Relaxed surfaces of BaTiB2O6 (R-3)

Miller indices refer to the conventional cell with roughly a = 5.0 Å, c = 16.4 Å. A slab's termination, or an adsorbate's site, needn't be the most stable one. Unless it was free, the lattice is the bulk crystal's, which may come from another functional.

A (10-14) slab (6 B, 3 Ba, 18 O and 3 Ti atoms), relaxed in r2SCAN:
30
Lattice="5.0394 0 0 0 7.9868 0 0 0 23.9434" pbc="T T F"
O 4.918 5.757 8.194
O 1.15 2.07 8.492
O 3.772 2.296 8.754
B 5.037 6.932 8.794
Ba 2.429 4.87 8.852
B 0.032 2.556 9.124
O 1.261 7.455 9.14
Ti 2.498 0.915 9.214
O 3.93 7.656 9.285
O 0.248 3.414 10.178
O 2.311 1.223 11.029
O 3.523 5.119 11.389
O 1.197 5.521 11.615
B 2.557 2.248 11.948
Ba 0 0 11.972
Ti 0 3.993 11.972
B 2.482 5.739 11.995
O 3.842 2.466 12.328
O 1.517 2.868 12.554
O 2.729 6.764 12.914
O 4.791 4.573 13.765
O 1.109 0.331 14.659
Ti 2.541 7.072 14.73
O 3.779 0.532 14.803
B 5.008 5.431 14.82
B 0.002 1.055 15.149
Ba 2.611 3.117 15.091
O 1.268 5.691 15.189
O 3.889 5.917 15.452
O 0.121 2.23 15.749

A (10-14) slab with NH3 added as an adsorbate (6 B, 3 Ba, 3 H, 1 N, 18 O and 3 Ti atoms), relaxed in r2SCAN with the first 19 atoms held:
34
Lattice="5.0394 0 0 0 7.9868 0 0 0 23.9434" pbc="T T F"
O 4.918 5.757 6.944
O 1.15 2.07 7.242
O 3.772 2.296 7.504
B 5.037 6.932 7.544
Ba 2.429 4.87 7.602
B 0.032 2.556 7.874
O 1.261 7.455 7.89
Ti 2.498 0.915 7.964
O 3.93 7.656 8.035
O 0.248 3.414 8.928
O 2.311 1.223 9.779
O 3.523 5.119 10.139
O 1.197 5.521 10.365
Ba 0 0 10.722
B 2.557 2.248 10.698
Ti 0 3.993 10.722
B 2.482 5.739 10.745
O 3.842 2.466 11.078
O 1.517 2.868 11.304
O 2.74 6.721 11.695
O 4.797 4.515 12.559
O 1.072 0.316 13.234
O 3.774 0.612 13.47
Ti 2.549 7.113 13.548
B 0.004 5.418 13.571
Ba 2.626 3.142 13.752
B 0.025 1.005 13.863
O 1.308 5.651 13.938
O 3.96 5.963 14.211
O 0.237 2.029 14.691
H 1.582 0.537 15.74
N 2.227 7.732 15.712
H 3.099 0.005 16.155
H 1.814 6.958 16.216

A (10-14) slab with NH3 added as an adsorbate (6 B, 3 Ba, 3 H, 1 N, 18 O and 3 Ti atoms), relaxed in r2SCAN with the first 19 atoms held:
34
Lattice="5.0394 0 0 0 7.9868 0 0 0 23.9434" pbc="T T F"
O 4.918 5.757 6.944
O 1.15 2.07 7.242
O 3.772 2.296 7.504
B 5.037 6.932 7.544
Ba 2.429 4.87 7.602
B 0.032 2.556 7.874
O 1.261 7.455 7.89
Ti 2.498 0.915 7.964
O 3.93 7.656 8.035
O 0.248 3.414 8.928
O 2.311 1.223 9.779
O 3.523 5.119 10.139
O 1.197 5.521 10.365
Ba 0 0 10.722
B 2.557 2.248 10.698
Ti 0 3.993 10.722
B 2.482 5.739 10.745
O 3.842 2.466 11.078
O 1.517 2.868 11.304
O 2.726 6.768 11.659
O 4.803 4.58 12.526
O 4.135 0.325 13.365
Ti 2.683 7.052 13.489
B 5.034 5.434 13.578
O 1.459 0.482 13.677
B 0.176 1.008 13.945
Ba 2.682 3.105 13.875
O 1.284 5.785 13.886
O 3.918 5.829 14.296
O 0.037 2.166 14.578
H 0.814 3.145 16.222
H 1.275 4.703 16.417
N 1.597 3.744 16.487
H 1.827 3.57 17.456
